Relaxed point defects in Sr3Ga4O9 (P-1)

Each is one defect in a periodic cell, named by the atoms that it adds and removes. Nearby atoms may have rearranged, and its site needn't be the most stable one. Unless it was free, the lattice is the bulk crystal's, which may come from another functional.

One interstitial F atom (FGa24O54Sr18, atomic moments summing to 0.8 μB), loosely relaxed in r2SCAN:
97
Lattice="-8.9203 -7.7373 -0.0061 0.7408 -7.696 9.2726 -1.6747 7.7826 9.2763" pbc="T T T"
Sr -7.853 -7.336 1.74
O -5.809 -5.878 1.845
Sr -5.944 -3.383 1.793
Ga -2.41 -1.31 1.829
O -1.446 -2.861 2.083
Ga -2.569 -4.27 2.417
O -8.861 -5.748 3.324
O -4.005 -3.651 3.388
O -8.082 -9.128 3.51
O -2.836 -0.778 3.567
Ga -4.229 -1.935 4.109
Sr -2.794 1.679 4.231
Sr -5.069 -5.912 4.282
F -6.544 -3.965 4.325
Sr -7.69 -1.859 4.943
Sr -0.998 -1.652 5.034
Ga -8.476 -5.744 5.12
Ga -1.68 -5.793 5.158
O -3.122 -6.904 5.655
O -0.944 0.807 5.694
O -4.672 1.399 5.726
O -6.918 -6.42 5.796
O -1.825 -4.034 5.843
O -6.109 -9.713 5.943
O -8.732 -4.061 5.911
O -3.957 -1.996 5.923
Ga -3.32 -3.479 6.805
Ga -1.278 4.282 6.849
O -4.516 -4.853 7.057
O -2.399 2.864 7.155
Ga -3.594 -6.427 7.396
O -6.955 -1.89 7.393
O -0.169 -1.881 7.409
Ga -1.421 1.321 7.418
Sr -4.926 -0.4 7.505
Sr -7.09 -8.162 7.575
Sr -6.861 -4.383 7.569
Sr -0.07 -4.393 7.625
Sr -4.703 3.39 7.644
O -8.688 -6.193 8.211
O -1.943 -6.185 8.192
O -6.493 1.577 8.182
O -4.663 -7.608 8.322
O -2.489 0.105 8.296
O -9.216 0.165 8.341
O -5.012 -10.608 8.497
Ga -3.745 -9.245 8.545
O -2.853 -2.832 8.473
O -9.727 -2.703 8.468
Ga -8.318 -1.483 8.514
Ga -1.549 -1.505 8.525
Ga -8.31 -6.18 10.018
Ga -1.574 -6.174 10.006
Ga -6.12 1.53 9.998
O -0.266 -4.853 10.057
O -7.051 -4.806 10.06
O -4.714 2.752 10.072
O -7.375 -7.8 10.233
O -0.624 -7.786 10.206
O -5.223 -0.12 10.169
O -7.94 -1.519 10.331
O -1.193 -1.47 10.342
O -3.347 -9.233 10.351
Sr -9.727 -3.322 10.904
Sr -3.032 -3.285 10.913
Sr -4.941 -7.258 10.969
Sr -2.807 0.481 10.957
Ga -8.463 -8.983 11.133
O -2.938 -5.802 11.14
Ga -6.285 -1.272 11.125
O -9.663 -5.84 11.164
O -7.544 -10.554 11.425
O -5.362 -2.834 11.505
Ga -8.708 -11.939 11.715
Ga -6.551 -4.207 11.743
O -5.911 -5.702 12.594
O -3.515 2.102 12.614
O -8.014 -3.636 12.748
O -1.275 -3.638 12.694
O -3.033 -1.327 12.715
O -5.076 -8.973 12.767
O -6.759 -0.705 12.839
O -8.904 -8.523 12.891
Ga -8.133 -1.864 13.411
Ga -1.436 -1.883 13.385
Sr -8.842 -6.062 13.551
Sr -4.858 -1.574 14.273
Ga -5.567 -5.772 14.401
O -6.929 -6.948 14.962
O -5.679 -4.003 15.078
O -1.757 1.429 15.101
O -1.309 -2.022 15.207
Ga -7.15 -3.427 16.081
O -8.336 -4.811 16.284
Ga -7.412 -6.373 16.668
O -4.062 -1.796 16.674
Sr -1.996 -0.377 16.851

One interstitial F atom (FGa24O54Sr18, charge +2, atomic moments summing to 0.9 μB), loosely relaxed in r2SCAN:
97
Lattice="-8.9203 -7.7373 -0.0061 0.7408 -7.696 9.2726 -1.6747 7.7826 9.2763" pbc="T T T"
Sr -7.901 -7.199 1.527
O -5.847 -5.839 1.831
Ga -2.422 -1.329 1.764
O -1.466 -2.878 2.139
Ga -2.676 -4.231 2.401
F -8.122 -9.341 3.318
O -8.786 -5.756 3.291
O -4.152 -3.653 3.391
O -2.872 -0.777 3.492
Sr -4.824 -6.012 4.109
Ga -4.296 -1.89 4.06
O -7.429 -7.776 4.927
Sr -1.084 -1.633 5.033
Ga -1.721 -5.788 5.108
Ga -8.74 -5.702 5.088
O -6.985 -6.592 5.458
O -3.113 -6.954 5.665
O -1.086 0.854 5.691
O -1.883 -4.025 5.774
O -4.671 1.479 5.796
O -6.282 -9.797 5.903
O -8.51 -4.064 5.85
O -3.894 -1.916 5.863
Ga -3.378 -3.456 6.736
Ga -1.112 4.275 6.829
O -4.616 -4.84 6.885
O -2.279 2.929 7.205
Ga -3.641 -6.374 7.36
O -0.249 -1.885 7.375
O -6.877 -1.785 7.392
Sr -4.864 -0.343 7.505
Ga -1.416 1.324 7.477
Sr -0.124 -4.401 7.569
Sr -4.646 3.382 7.59
Sr -7.072 -8.388 7.757
Sr -6.856 -4.231 7.776
O -8.594 -6.264 8.13
O -1.986 -6.124 8.144
O -6.542 1.594 8.155
O -4.688 -7.552 8.298
O -9.267 0.133 8.259
O -5.193 -10.398 8.431
O -9.383 -2.903 8.441
O -2.946 -2.834 8.433
O -2.467 0.129 8.376
Ga -3.755 -9.191 8.488
Ga -1.609 -1.539 8.525
Ga -8.259 -1.427 8.51
Ga -1.589 -6.199 9.949
Ga -8.321 -6.247 9.981
O -0.192 -4.957 10.026
Ga -6.158 1.589 9.96
O -4.874 2.93 10.021
O -0.646 -7.829 10.103
O -7.062 -4.884 10.103
O -7.391 -7.86 10.233
O -5.224 -0.035 10.183
O -3.362 -9.236 10.291
O -1.19 -1.588 10.33
O -7.978 -1.415 10.345
Sr -9.759 -3.405 10.793
Sr -5.188 -11.002 10.89
Sr -3.052 -3.313 10.914
Sr -4.963 -7.277 10.998
Sr -2.803 0.393 11.032
Ga -8.469 -9.051 11.132
O -9.708 -5.878 11.085
O -2.943 -5.813 11.082
Ga -6.284 -1.238 11.067
O -5.393 -2.818 11.396
O -7.527 -10.604 11.474
Ga -8.723 -11.974 11.671
Ga -6.537 -4.204 11.736
O -5.816 -5.634 12.612
O -3.823 2.027 12.581
O -5.177 -9.065 12.731
O -1.248 -3.712 12.724
O -8.049 -3.61 12.665
O -8.937 -8.502 12.846
O -3.013 -1.424 12.767
O -6.74 -0.725 12.815
Ga -8.048 -1.893 13.379
Ga -1.395 -1.939 13.394
Sr -2.208 -6.052 13.453
Sr -8.854 -6.036 13.498
Sr -6.996 -9.322 14.251
Sr -4.841 -1.62 14.268
Ga -5.55 -5.723 14.43
O -6.96 -6.879 14.917
O -1.778 1.477 14.993
O -5.725 -3.952 15.097
O -1.054 -1.988 15.211
Ga -7.203 -3.441 16.083
O -8.383 -4.808 16.335
Ga -7.448 -6.367 16.638
O -4.07 -1.808 16.641
Sr -2.06 -0.31 16.711

One interstitial N atom (Ga24NO54Sr18, charge -3), loosely relaxed in r2SCAN:
97
Lattice="-8.9203 -7.7373 -0.0061 0.7408 -7.696 9.2726 -1.6747 7.7826 9.2763" pbc="T T T"
O -5.634 -6.027 1.781
Sr -6.101 -3.541 1.772
Sr -7.85 -7.243 1.913
Ga -2.392 -1.343 1.858
O -1.472 -2.909 2.318
Ga -2.645 -4.313 2.47
O -1.061 1.462 2.623
N -7.639 -5.023 3.424
O -4.152 -3.77 3.401
O -8.025 -9.139 3.567
O -2.949 -0.832 3.583
Ga -4.338 -2.01 4.056
Sr -5.172 -6.005 4.246
Sr -1.002 -1.522 4.977
Ga -8.233 -5.603 5.076
Ga -1.734 -5.776 5.219
O -0.795 0.973 5.594
O -3.145 -6.884 5.789
O -4.664 1.391 5.766
O -1.869 -3.985 5.855
O -4.193 -2.139 5.888
O -6.064 -9.683 5.991
O -6.772 -6.264 6.043
O -8.565 -3.957 6.054
Ga -3.35 -3.462 6.844
Ga -1.166 4.389 6.87
O -2.339 2.993 7.045
O -0.171 -1.787 7.34
Ga -1.35 1.448 7.3
O -4.44 -4.833 7.359
O -6.968 -1.809 7.444
Sr -4.87 -0.433 7.469
Sr -7.054 -8.063 7.592
Ga -3.507 -6.42 7.578
Sr -0.083 -4.345 7.646
Sr -4.653 3.337 7.6
Sr -6.802 -4.348 7.709
O -2.469 0.236 8.127
O -6.415 1.558 8.149
O -1.846 -6.188 8.322
O -8.718 -6.115 8.263
O -4.591 -7.68 8.408
O -2.915 -2.607 8.422
O -9.189 0.232 8.402
O -4.9 -10.697 8.494
O -9.741 -2.635 8.543
Ga -1.539 -1.362 8.454
Ga -3.66 -9.31 8.592
Ga -8.318 -1.426 8.587
Ga -5.966 1.468 9.946
O -0.653 -8.012 10.019
O -0.442 -4.529 9.993
Ga -8.373 -6.11 10.069
O -7.154 -4.703 10.136
O -5.12 -0.208 10.125
O -4.551 2.69 10.063
O -7.376 -7.68 10.23
Ga -1.381 -6.176 10.255
O -1.21 -1.263 10.264
O -3.32 -9.4 10.4
O -7.893 -1.511 10.389
Sr -2.832 -3.329 10.839
Sr -4.901 -7.376 11.044
Sr -9.726 -3.231 10.977
Sr -2.8 0.51 10.999
Ga -8.454 -8.957 11.051
O -3.035 -5.811 11.07
Ga -6.213 -1.301 11.128
O -7.595 -10.507 11.151
O -9.724 -5.742 11.224
O -5.279 -2.867 11.5
Ga -8.529 -12.126 11.777
Ga -6.496 -4.207 11.788
O -5.917 -5.743 12.607
O -5.217 -9.158 12.744
O -1.138 -3.599 12.742
O -3.695 2.017 12.685
O -8.869 -8.444 12.811
O -7.961 -3.64 12.809
O -2.972 -1.315 12.767
O -6.685 -0.747 12.86
Ga -1.346 -1.863 13.37
Sr -2.063 -5.951 13.461
Ga -8.08 -1.874 13.455
Sr -8.833 -6.041 13.576
Sr -7.041 -9.482 14.245
Sr -4.792 -1.538 14.301
Ga -5.533 -5.792 14.41
O -6.938 -6.928 14.979
O -5.655 -3.997 15.046
O -1.764 1.516 15.086
O -1.023 -1.849 15.193
Ga -7.102 -3.424 16.08
O -8.305 -4.792 16.313
Ga -7.372 -6.353 16.702
O -3.998 -1.844 16.67
Sr -1.977 -0.316 16.865

One interstitial N atom (Ga24NO54Sr18, charge -1), loosely relaxed in r2SCAN:
97
Lattice="-8.9203 -7.7373 -0.0061 0.7408 -7.696 9.2726 -1.6747 7.7826 9.2763" pbc="T T T"
Sr -7.839 -7.32 1.726
Ga -2.392 -1.309 1.842
O -5.813 -5.874 1.882
O -1.489 -2.891 2.186
Ga -2.674 -4.266 2.462
O -8.09 -9.133 3.448
O -8.8 -5.775 3.37
O -4.135 -3.688 3.458
O -2.855 -0.777 3.568
Ga -4.267 -1.918 4.114
Sr -4.949 -6.058 4.277
Sr -2.792 1.657 4.273
Sr -0.996 -1.668 5.014
Ga -8.429 -5.848 5.175
Ga -1.663 -5.794 5.191
O -3.067 -6.952 5.724
O -0.938 0.776 5.724
O -6.797 -6.327 5.776
O -8.589 -4.069 5.83
O -4.619 1.385 5.787
O -6.166 -9.76 5.89
O -1.771 -4.038 5.888
O -3.873 -1.978 5.915
Ga -3.27 -3.457 6.83
Ga -1.14 4.261 6.81
O -4.463 -4.836 7.053
O -2.326 2.891 7.086
Ga -3.545 -6.403 7.443
O -6.897 -1.898 7.371
O -0.253 -1.846 7.384
Ga -1.406 1.32 7.445
Sr -4.873 -0.424 7.532
Sr -7.062 -8.226 7.619
Sr -6.823 -4.43 7.615
Sr -4.676 3.338 7.624
Sr 0.077 -4.303 7.675
O -8.675 -6.191 8.228
O -1.882 -6.109 8.21
O -6.485 1.511 8.187
O -9.193 0.13 8.29
N -4.944 -10.709 8.431
O -4.583 -7.607 8.355
O -2.478 0.163 8.389
Ga -3.685 -9.282 8.521
O -9.565 -2.823 8.462
O -2.935 -2.752 8.511
Ga -8.257 -1.499 8.502
Ga -1.571 -1.48 8.558
O -6.291 -10.209 8.903
Ga -8.335 -6.167 10.047
Ga -1.525 -6.171 10.024
Ga -6.136 1.552 10.006
O -0.195 -4.86 10.123
O -7.027 -4.839 10.073
O -4.766 2.812 10.079
O -0.594 -7.807 10.193
O -5.192 -0.077 10.215
O -3.306 -9.23 10.348
O -7.398 -7.764 10.314
O -7.907 -1.48 10.322
O -1.151 -1.539 10.363
Sr -5.243 -11.029 10.937
Sr -9.745 -3.285 10.909
Sr -4.931 -7.337 10.994
Sr -3.011 -3.307 10.952
Ga -6.254 -1.264 11.122
Sr -2.778 0.457 11.053
Ga -8.422 -9.018 11.169
O -9.705 -5.779 11.169
O -2.897 -5.824 11.153
O -5.342 -2.836 11.463
O -7.542 -10.553 11.73
Ga -6.513 -4.219 11.737
Ga -8.704 -11.963 11.811
O -5.809 -5.693 12.575
O -7.992 -3.638 12.704
O -3.7 2.058 12.66
O -5.146 -9.073 12.797
O -1.286 -3.66 12.767
O -3.036 -1.372 12.78
O -6.732 -0.728 12.844
O -8.963 -8.434 12.866
Ga -8.152 -1.864 13.369
Ga -1.412 -1.873 13.41
Sr -8.806 -6.004 13.567
Sr -7.032 -9.395 14.237
Sr -4.861 -1.616 14.304
Ga -5.478 -5.799 14.382
O -6.87 -6.96 14.92
O -5.614 -4.013 14.999
O -1.727 1.429 15.059
O -1.046 -1.952 15.213
Ga -7.12 -3.468 15.982
O -8.311 -4.879 16.108
Ga -7.381 -6.392 16.626
O -3.951 -1.831 16.678
Sr -1.976 -0.328 16.796

One interstitial N atom (Ga24NO54Sr18, charge +1, atomic moments summing to 1.5 μB), loosely relaxed in r2SCAN:
97
Lattice="-8.9203 -7.7373 -0.0061 0.7408 -7.696 9.2726 -1.6747 7.7826 9.2763" pbc="T T T"
Sr -7.902 -6.971 1.382
O -5.778 -5.84 1.848
Ga -2.383 -1.349 1.894
O -1.464 -2.915 2.301
Ga -2.661 -4.302 2.491
O -8.565 -8.678 3.089
O -8.665 -5.685 3.327
O -4.153 -3.72 3.45
O -2.96 -0.779 3.58
N -8.024 -9.117 4.101
Ga -4.344 -1.959 4.116
Sr -5.008 -6.086 4.259
Sr -2.824 1.685 4.254
Ga -8.446 -5.806 5.144
Ga -1.728 -5.834 5.202
Sr -1.379 -1.684 5.258
O -3.144 -6.966 5.737
O -0.944 0.783 5.669
O -4.662 1.376 5.747
O -6.84 -6.333 5.794
O -8.614 -4.035 5.811
O -1.9 -4.082 5.901
O -3.958 -2.042 5.93
O -5.956 -9.737 6.065
Ga -1.191 4.272 6.761
Ga -3.384 -3.529 6.882
O -2.353 2.88 7.023
O -4.557 -4.892 7.172
O -6.945 -1.864 7.422
O -0.185 -1.891 7.433
Ga -1.439 1.318 7.392
Sr -7.096 -8.113 7.514
Ga -3.615 -6.461 7.469
Sr -4.916 -0.409 7.511
Sr -6.894 -4.384 7.621
Sr -0.073 -4.416 7.618
Sr -4.663 3.337 7.62
O -8.715 -6.193 8.188
O -1.942 -6.174 8.208
O -9.236 0.138 8.228
O -6.495 1.559 8.175
O -2.49 0.105 8.292
O -4.634 -7.691 8.386
O -9.657 -2.789 8.421
O -4.822 -10.726 8.541
O -2.887 -2.806 8.506
Ga -8.328 -1.488 8.527
Ga -3.641 -9.287 8.572
Ga -1.55 -1.509 8.567
Ga -8.376 -6.219 10.005
Ga -1.562 -6.226 10.013
Ga -6.101 1.556 9.988
O -0.104 -5.034 10.072
O -7.202 -4.773 10.064
O -4.688 2.768 10.085
O -0.648 -7.866 10.172
O -7.376 -7.794 10.203
O -5.256 -0.117 10.175
O -3.303 -9.301 10.388
O -1.19 -1.504 10.368
O -8.055 -1.422 10.372
Sr -9.779 -3.391 10.793
Sr -3.089 -3.298 10.937
Sr -5.177 -11.045 10.962
Sr -4.903 -7.355 11.041
Sr -2.853 0.448 10.997
Ga -8.434 -9.002 11.107
O -9.74 -5.854 11.144
O -2.912 -5.813 11.141
Ga -6.348 -1.267 11.089
O -7.527 -10.579 11.394
O -5.438 -2.842 11.423
Ga -8.686 -11.958 11.719
Ga -6.572 -4.242 11.702
O -5.856 -5.687 12.556
O -8.063 -3.651 12.713
O -1.258 -3.667 12.667
O -3.032 -1.387 12.719
O -3.734 2 12.673
O -5.222 -9.145 12.777
O -8.905 -8.495 12.838
O -6.72 -0.776 12.866
Ga -1.407 -1.895 13.335
Sr -8.893 -6.067 13.526
Ga -7.864 -2.036 13.56
Sr -7.052 -9.366 14.29
Sr -4.761 -1.597 14.333
Ga -5.519 -5.774 14.37
O -6.94 -6.9 14.904
O -5.657 -4.006 15.034
O -1.768 1.451 15.083
O -1.136 -1.971 15.152
Ga -7.05 -3.494 16.164
O -8.316 -4.802 16.343
Ga -7.393 -6.384 16.625
O -3.974 -1.845 16.681
Sr -1.995 -0.375 16.793

One interstitial N atom (Ga24NO54Sr18, charge +3), loosely relaxed in r2SCAN:
97
Lattice="-8.9203 -7.7373 -0.0061 0.7408 -7.696 9.2726 -1.6747 7.7826 9.2763" pbc="T T T"
Sr -7.88 -7.306 1.773
Ga -2.486 -1.244 1.852
O -5.885 -5.778 1.996
O -1.503 -2.825 2.052
O -9.024 -5.684 3.302
O -8.063 -9.11 3.503
O -2.847 -0.587 3.557
O -3.336 -3.832 4.187
Sr -5.056 -6.19 4.327
Ga -4.461 -0.87 4.446
N -2.155 -3.85 4.651
Sr -0.986 -1.378 4.982
Ga -8.519 -5.747 5.085
O -4.733 0.829 5.332
O -3.142 -7.072 5.611
O -6.945 -6.368 5.713
O -1.02 0.91 5.697
O -8.654 -4.007 5.776
O -5.993 -9.777 5.923
O -2.078 -3.909 5.936
O -3.932 -1.786 5.95
Ga -1.181 4.308 6.806
Ga -3.721 -3.292 6.911
O -4.589 -4.865 6.957
O -2.444 2.966 7.046
Ga -3.548 -6.395 7.305
O -0.261 -1.92 7.317
O -6.865 -1.895 7.392
Ga -1.462 1.422 7.422
Sr -7.097 -8.146 7.475
Sr -0.072 -4.455 7.543
Sr -6.948 -4.414 7.601
Sr -4.936 -0.374 7.7
Sr -4.724 3.52 7.827
O -4.655 -7.562 8.225
O -8.718 -6.141 8.186
O -1.943 -6.127 8.152
O -2.483 0.183 8.317
O -6.495 1.574 8.254
O -4.884 -10.616 8.442
O -9.184 0.122 8.392
Ga -3.707 -9.159 8.483
O -9.53 -2.848 8.459
O -3.07 -2.645 8.475
Ga -8.234 -1.506 8.527
Ga -1.585 -1.477 8.463
Ga -8.311 -6.15 9.996
Ga -1.603 -6.16 9.983
O -0.435 -4.703 10.036
O -7.414 -7.81 10.109
O -6.938 -4.877 10.065
Ga -6.245 1.569 10.101
O -0.649 -7.762 10.201
O -5.116 3.067 10.212
O -3.379 -9.147 10.312
O -7.856 -1.498 10.343
O -1.198 -1.533 10.287
O -5.202 0.008 10.29
Sr -3.011 -3.388 10.777
Sr -5.142 -10.932 10.916
Sr -5.024 -7.203 10.87
Sr -9.693 -3.237 10.917
Sr -2.667 0.411 10.851
Ga -8.445 -8.989 11.062
O -9.684 -5.756 11.112
O -2.977 -5.796 11.117
Ga -6.223 -1.263 11.163
O -7.517 -10.544 11.463
O -5.262 -2.811 11.59
Ga -4.044 3.415 11.602
Ga -8.785 -11.845 11.687
Ga -6.494 -4.197 11.731
O -3.612 1.896 12.474
O -5.959 -5.731 12.591
O -5.125 -9.114 12.743
O -7.966 -3.623 12.714
O -1.372 -3.42 12.667
O -8.894 -8.393 12.771
O -6.738 -0.74 12.867
O -2.95 -0.78 13.165
Ga -8.137 -1.881 13.411
Ga -1.36 -1.71 13.446
Sr -8.79 -5.971 13.523
Sr -2.018 -5.803 13.476
Ga -3.192 0.925 14.017
Sr -7.042 -9.38 14.245
Sr -4.965 -1.788 14.296
Ga -5.564 -5.909 14.365
O -6.962 -6.97 14.999
O -1.783 1.427 15.012
O -5.558 -4.193 15.153
O -0.98 -1.856 15.227
Ga -7.089 -3.505 16.079
O -8.324 -4.832 16.312
O -3.997 -1.774 16.649
Ga -7.411 -6.397 16.709
Sr -1.946 -0.349 16.886

One interstitial N atom (Ga24NO54Sr18, charge -2, atomic moments summing to 0.7 μB), loosely relaxed in r2SCAN:
97
Lattice="-8.9203 -7.7373 -0.0061 0.7408 -7.696 9.2726 -1.6747 7.7826 9.2763" pbc="T T T"
O -5.65 -5.987 1.814
Sr -7.83 -7.302 1.855
Ga -2.397 -1.344 1.866
O -1.48 -2.909 2.32
Ga -2.662 -4.307 2.476
O -0.978 1.493 2.653
N -7.849 -5.17 3.38
O -4.183 -3.771 3.401
O -8.025 -9.144 3.552
O -2.96 -0.83 3.588
Ga -4.354 -2.007 4.063
Sr -2.805 1.732 4.206
Sr -5.065 -6.071 4.26
Sr -1.002 -1.554 4.972
Ga -8.287 -5.639 5.139
Ga -1.729 -5.779 5.216
O -0.808 0.943 5.624
O -3.134 -6.901 5.786
O -1.878 -3.987 5.85
O -4.665 1.392 5.78
O -4.205 -2.126 5.89
O -6.083 -9.688 5.986
O -6.755 -6.242 5.982
O -8.532 -3.937 5.99
Ga -3.357 -3.451 6.837
Ga -1.14 4.387 6.841
O -2.318 2.995 7.012
O -4.437 -4.836 7.337
O -0.175 -1.783 7.346
Ga -1.36 1.443 7.332
O -6.95 -1.801 7.448
Sr -4.856 -0.428 7.499
Sr -7.049 -8.058 7.572
Ga -3.504 -6.418 7.568
Sr -0.093 -4.336 7.628
Sr -4.641 3.331 7.609
Sr -6.785 -4.329 7.702
O -8.693 -6.1 8.237
O -2.461 0.245 8.183
O -6.427 1.561 8.175
O -1.842 -6.2 8.312
O -4.587 -7.672 8.402
O -2.936 -2.594 8.418
O -9.188 0.222 8.417
O -4.9 -10.669 8.492
O -9.705 -2.664 8.523
Ga -1.538 -1.372 8.471
Ga -3.645 -9.294 8.579
Ga -8.303 -1.433 8.586
Ga -8.35 -6.119 10.049
O -0.508 -4.506 9.986
Ga -5.982 1.476 9.972
O -0.643 -7.986 10.054
O -7.118 -4.727 10.125
O -5.13 -0.194 10.149
O -4.577 2.708 10.069
O -7.367 -7.704 10.205
Ga -1.386 -6.18 10.227
O -1.199 -1.3 10.28
O -3.319 -9.389 10.393
O -7.886 -1.522 10.389
Sr -2.865 -3.324 10.837
Sr -5.303 -11.191 10.963
Sr -4.9 -7.372 11.043
Sr -9.729 -3.252 10.966
Sr -2.794 0.507 11.002
Ga -8.438 -8.961 11.052
O -2.993 -5.839 11.102
Ga -6.206 -1.316 11.134
O -7.577 -10.528 11.184
O -9.707 -5.755 11.198
O -5.277 -2.879 11.51
Ga -8.628 -12.043 11.726
Ga -6.495 -4.221 11.788
O -5.905 -5.749 12.618
O -5.239 -9.188 12.729
O -1.174 -3.581 12.743
O -3.73 2.013 12.687
O -8.854 -8.438 12.803
O -7.965 -3.651 12.799
O -2.972 -1.293 12.775
O -6.68 -0.76 12.865
Ga -8.085 -1.887 13.447
Ga -1.347 -1.835 13.369
Sr -8.837 -6.029 13.564
Sr -7.035 -9.364 14.299
Sr -4.782 -1.568 14.303
Ga -5.533 -5.778 14.425
O -6.952 -6.896 14.997
O -5.656 -3.99 15.064
O -1.76 1.522 15.084
O -0.979 -1.832 15.185
Ga -7.109 -3.417 16.087
O -8.313 -4.775 16.359
Ga -7.382 -6.337 16.727
O -3.976 -1.846 16.675
Sr -1.969 -0.318 16.858

One interstitial N atom (Ga24NO54Sr18, atomic moments summing to 0.7 μB), loosely relaxed in r2SCAN:
97
Lattice="-8.9203 -7.7373 -0.0061 0.7408 -7.696 9.2726 -1.6747 7.7826 9.2763" pbc="T T T"
Sr -7.853 -7.3 1.716
O -5.825 -5.845 1.898
Ga -2.379 -1.332 1.884
O -1.479 -2.907 2.241
Ga -2.679 -4.272 2.486
O -8.099 -9.113 3.431
O -8.78 -5.757 3.376
O -4.127 -3.693 3.512
O -2.863 -0.782 3.596
Ga -4.264 -1.916 4.165
Sr -4.956 -6.076 4.289
Sr -2.765 1.659 4.279
Sr -0.979 -1.682 5.012
Ga -8.418 -5.834 5.179
Ga -1.681 -5.816 5.173
O -3.084 -6.964 5.728
O -0.908 0.763 5.723
O -6.796 -6.336 5.801
O -8.575 -4.058 5.84
O -4.62 1.39 5.775
O -6.186 -9.728 5.871
O -1.801 -4.055 5.861
O -3.909 -1.981 5.964
Ga -3.278 -3.471 6.835
Ga -1.136 4.262 6.81
O -4.47 -4.847 7.09
O -2.311 2.876 7.065
Ga -3.547 -6.409 7.446
O -6.91 -1.873 7.387
O -0.204 -1.863 7.387
Ga -1.397 1.305 7.437
Sr -4.891 -0.397 7.537
Sr -7.089 -8.159 7.572
Sr -6.821 -4.397 7.63
Sr -0.003 -4.358 7.649
Sr -4.644 3.32 7.595
O -8.67 -6.185 8.225
O -1.883 -6.166 8.219
O -6.51 1.6 8.197
N -5.035 -10.556 8.3
O -9.201 0.147 8.305
O -4.575 -7.63 8.369
O -2.466 0.136 8.372
O -9.606 -2.791 8.464
O -2.858 -2.809 8.51
Ga -8.274 -1.489 8.515
Ga -3.601 -9.232 8.57
Ga -1.535 -1.498 8.552
O -6.188 -10.212 8.914
Ga -8.331 -6.17 10.046
Ga -1.522 -6.195 10.034
Ga -6.15 1.577 10.019
O -0.176 -4.902 10.11
O -7.056 -4.811 10.079
O -4.848 2.908 10.081
O -0.609 -7.841 10.203
O -5.201 -0.048 10.197
O -7.381 -7.772 10.277
O -7.912 -1.477 10.332
O -3.307 -9.282 10.385
O -1.138 -1.536 10.361
Sr -9.743 -3.292 10.913
Sr -3.005 -3.319 10.944
Sr -4.931 -7.332 11.02
Sr -2.762 0.431 11.043
Sr -5.181 -11.027 11.065
Ga -6.248 -1.254 11.107
Ga -8.41 -9.013 11.156
O -9.702 -5.798 11.172
O -2.895 -5.84 11.161
O -5.342 -2.828 11.464
O -7.514 -10.564 11.649
Ga -6.525 -4.205 11.741
Ga -8.687 -11.966 11.785
O -5.852 -5.7 12.573
O -3.733 2.019 12.642
O -1.265 -3.664 12.743
O -7.989 -3.628 12.739
O -5.144 -9.099 12.81
O -3.018 -1.378 12.762
O -6.72 -0.719 12.833
O -8.935 -8.453 12.861
Ga -8.158 -1.831 13.337
Ga -1.398 -1.886 13.394
Sr -8.82 -6.026 13.553
Sr -7.038 -9.384 14.263
Sr -4.839 -1.606 14.271
Ga -5.48 -5.809 14.369
O -6.877 -6.946 14.936
O -5.616 -4.012 14.988
O -1.744 1.42 15.053
O -1.051 -1.963 15.2
Ga -7.173 -3.493 15.837
O -8.341 -4.868 16.134
Ga -7.393 -6.385 16.637
O -3.971 -1.861 16.671
Sr -1.959 -0.351 16.793

One interstitial N atom (Ga24NO54Sr18, charge +2, atomic moments summing to 0.8 μB), loosely relaxed in r2SCAN:
97
Lattice="-8.9203 -7.7373 -0.0061 0.7408 -7.696 9.2726 -1.6747 7.7826 9.2763" pbc="T T T"
Sr -7.926 -7.013 1.451
O -5.774 -5.844 1.856
Ga -2.393 -1.331 1.884
O -1.432 -2.877 2.331
Ga -2.648 -4.269 2.472
O -8.81 -5.633 3.246
O -4.145 -3.694 3.429
O -8.419 -8.374 3.553
O -2.954 -0.772 3.573
Ga -4.346 -1.936 4.108
Sr -4.874 -6.083 4.167
Sr -2.886 1.662 4.205
N -7.629 -8.412 4.56
Ga -8.654 -5.866 5.016
O -7.193 -7.151 5.1
Sr -1.283 -1.737 5.116
Ga -1.736 -5.862 5.18
O -3.142 -7 5.728
O -1.058 0.751 5.666
O -4.67 1.356 5.734
O -8.449 -4.227 5.858
O -1.921 -4.111 5.869
O -3.951 -2.037 5.911
O -5.745 -9.693 6.128
Ga -3.422 -3.555 6.82
Ga -1.07 4.206 6.769
O -4.654 -4.939 7.015
O -2.276 2.875 7.077
Ga -3.647 -6.473 7.439
O -0.221 -1.938 7.4
O -6.922 -1.799 7.43
Ga -1.407 1.278 7.42
Sr -4.881 -0.395 7.504
Sr -0.093 -4.456 7.582
Sr -4.615 3.317 7.616
Sr -7.098 -8.312 7.662
Sr -6.889 -4.211 7.826
O -8.611 -6.258 8.125
O -1.982 -6.192 8.18
O -6.512 1.587 8.169
O -9.268 0.149 8.252
O -2.464 0.093 8.332
O -4.658 -7.69 8.381
O -9.45 -2.898 8.412
O -2.962 -2.846 8.472
Ga -1.597 -1.57 8.537
Ga -8.305 -1.433 8.544
O -4.848 -10.717 8.578
Ga -3.649 -9.289 8.576
Ga -8.393 -6.22 9.984
Ga -1.598 -6.224 9.986
O -0.187 -4.987 10.009
Ga -6.1 1.576 9.976
O -4.686 2.796 10.074
O -0.645 -7.85 10.171
O -7.394 -7.794 10.202
O -7.294 -4.729 10.152
O -5.252 -0.099 10.159
O -1.207 -1.565 10.342
O -3.312 -9.275 10.391
O -8.059 -1.382 10.392
Sr -9.747 -3.385 10.794
Sr -3.107 -3.292 10.94
Sr -5.194 -11.036 10.977
Sr -2.86 0.429 11.011
Ga -8.469 -8.991 11.1
Sr -4.942 -7.338 11.052
O -2.955 -5.809 11.111
Ga -6.336 -1.246 11.086
O -0.848 1.877 11.116
O -7.548 -10.562 11.373
O -5.461 -2.851 11.383
Ga -8.768 -11.895 11.627
Ga -6.631 -4.188 11.78
O -5.973 -5.681 12.59
O -1.287 -3.656 12.684
O -3.833 1.987 12.664
O -5.229 -9.122 12.779
O -8.915 -8.477 12.826
O -8.13 -3.504 12.778
O -3.015 -1.369 12.777
O -6.615 -0.75 12.863
Ga -1.389 -1.893 13.367
Sr -8.869 -6.062 13.512
Ga -7.805 -1.922 13.643
Sr -7.052 -9.352 14.289
Ga -5.54 -5.802 14.39
Sr -4.757 -1.629 14.367
O -6.964 -6.921 14.927
O -5.624 -4.038 15.048
O -1.77 1.427 15.039
O -0.938 -2.004 15.164
Ga -6.999 -3.52 16.188
O -8.317 -4.785 16.308
Ga -7.418 -6.377 16.638
O -3.958 -1.866 16.711
Sr -2 -0.376 16.757
